Relaxed structures from a DFT study of SiH2Cl2 adsorbed on Ni/Si-terminated NiSi(111) precovered with 1.9 (Cp) per nm²

They can include metastable forms and reference structures, such as a clean host or a free molecule. Learned potentials proposed many of the starting structures, and made any amorphous part.

A slab (C15Cl2H17Ni56Si65), relaxed in rev-vdW-DF2 with the first 68 atoms held:
155
Lattice="12.7812 0 0 -2.3901 12.0786 0 0 0 30" pbc="T T F"
Si 12.391 1.375 6
Si 5.402 4.395 6
Si 11.195 7.415 6
Si 4.207 10.434 6
Ni 7.761 0.351 6.214
Ni 0.773 3.371 6.214
Ni 6.566 6.391 6.214
Ni -0.422 9.41 6.214
Si 2.795 2.331 6.349
Si 8.588 5.351 6.349
Si 1.6 8.37 6.349
Si 7.393 11.39 6.349
Si 8.068 2.721 6.425
Si 1.08 5.741 6.425
Si 6.873 8.76 6.425
Si -0.115 11.78 6.425
Ni 10.09 1.681 6.56
Ni 3.102 4.701 6.56
Ni 8.895 7.721 6.56
Ni 1.907 10.74 6.56
Si 5.46 0.657 6.774
Si 11.253 3.677 6.774
Si 4.265 6.697 6.774
Si 10.058 9.716 6.774
Ni 4.741 2.824 7.511
Ni 10.534 5.844 7.511
Ni 3.546 8.863 7.511
Ni 9.339 11.883 7.511
Ni 1.213 1.257 7.78
Ni 7.007 4.277 7.78
Ni 0.018 7.296 7.78
Ni 5.811 10.316 7.78
Si 7.483 0.404 8.517
Si 0.494 3.424 8.517
Si 6.288 6.443 8.517
Si -0.701 9.463 8.517
Ni 8.646 2.4 8.731
Ni 1.658 5.42 8.731
Ni 7.451 8.439 8.731
Ni 0.463 11.459 8.731
Si 10.668 1.36 8.866
Si 3.16 1.75 8.942
Si 3.68 4.379 8.866
Si 8.953 4.77 8.942
Si 9.473 7.399 8.866
Si 1.965 7.789 8.942
Si 2.485 10.419 8.866
Si 7.758 10.809 8.942
Ni 5.182 0.71 9.077
Ni 10.975 3.73 9.077
Ni 3.987 6.749 9.077
Ni 9.78 9.769 9.077
Si 6.345 2.706 9.291
Si -0.643 5.725 9.291
Si 5.15 8.745 9.291
Si -1.838 11.765 9.291
Ni -0.167 1.853 10.028
Ni 5.627 4.873 10.028
Ni -1.362 7.892 10.028
Ni 4.432 10.912 10.028
Ni 9.087 0.286 10.296
Ni 2.099 3.305 10.296
Ni 7.892 6.325 10.296
Ni 0.903 9.345 10.296
Si 8.368 2.453 11.033
Si 1.38 5.472 11.033
Si 7.173 8.492 11.033
Si 0.185 11.512 11.033
Ni 3.728 1.446 11.249
Ni 9.528 4.445 11.233
Ni 2.55 7.49 11.265
Ni 8.343 10.513 11.259
Si 5.74 0.391 11.41
Si 11.046 0.763 11.427
Si 11.534 3.393 11.389
Si 4.577 6.413 11.401
Si 10.322 9.413 11.421
Si 2.841 9.861 11.427
Si 4.06 3.785 11.487
Si 9.839 6.786 11.479
Ni 6.088 2.738 11.601
Ni -0.904 5.737 11.565
Ni 4.859 8.774 11.563
Ni -2.103 11.773 11.568
Si 0.266 7.75 11.734
Si 1.461 1.722 11.822
Si 7.24 4.759 11.772
Si 6.074 10.755 11.764
Ni 6.506 6.93 12.541
Ni 7.651 0.858 12.604
Ni 0.657 3.904 12.614
Ni -0.557 9.939 12.6
Ni 9.911 2.277 12.797
Ni 2.977 5.401 12.797
Ni 8.75 8.325 12.848
Ni 1.739 11.41 12.815
Ni 11.576 0.357 13.627
Si 3.446 1.421 13.64
Si 9.205 4.327 13.636
Si 2.163 7.412 13.649
Ni 3.287 9.454 13.627
Ni 4.639 3.467 13.719
Ni 10.429 6.366 13.696
Si 8.021 10.393 13.664
Si 11.803 2.714 13.933
Ni -0.123 7.701 13.889
Si 5.22 8.34 13.937
Ni 5.672 10.582 13.922
Ni 1.105 1.732 14.046
Si 6.848 2.543 14.041
Ni 6.881 4.762 13.953
Si 4.909 5.855 14.03
Si 10.632 8.71 14.043
Si -1.41 11.581 13.996
Si 3.671 11.736 13.994
Si -0.199 5.493 14.081
Si 9.33 0.553 14.222
Si 2.404 3.732 14.195
Si 8.204 6.565 14.224
Si 1.091 9.722 14.233
C 7.15 1.624 15.73
C -1.095 10.735 15.729
C 6.186 0.408 15.791
C 12.022 3.337 15.752
C 0.184 4.575 15.773
C 10.767 9.488 15.832
C 1.631 4.005 15.928
C 8.569 1.01 15.955
C 0.345 10.18 15.966
H 5.197 0.656 16.204
C 0.115 2.177 16.156
H 9.77 9.708 16.243
C 1.434 2.547 16.257
H 11.094 3.458 16.331
H 12.491 1.206 16.441
H 9.242 1.686 16.508
H 6.923 2.337 16.544
H 0.999 10.897 16.491
H -1.338 11.458 16.53
H 2.236 1.909 16.633
H 2.261 4.561 16.638
H -0.053 5.249 16.613
C -1.193 8.51 16.622
C 4.575 11.456 16.556
C 5.882 11.788 16.649
C 0.098 8.894 16.704
H 4.14 10.516 16.902
H 11.181 7.574 17.009
H 6.657 11.163 17.099
H 0.897 8.317 17.173
Cl 5.085 1.554 19.148
H 7.938 1.234 19.503
H 4.185 11.304 20.001
Si 6.697 0.697 20.106
Cl 6.663 1.213 22.096
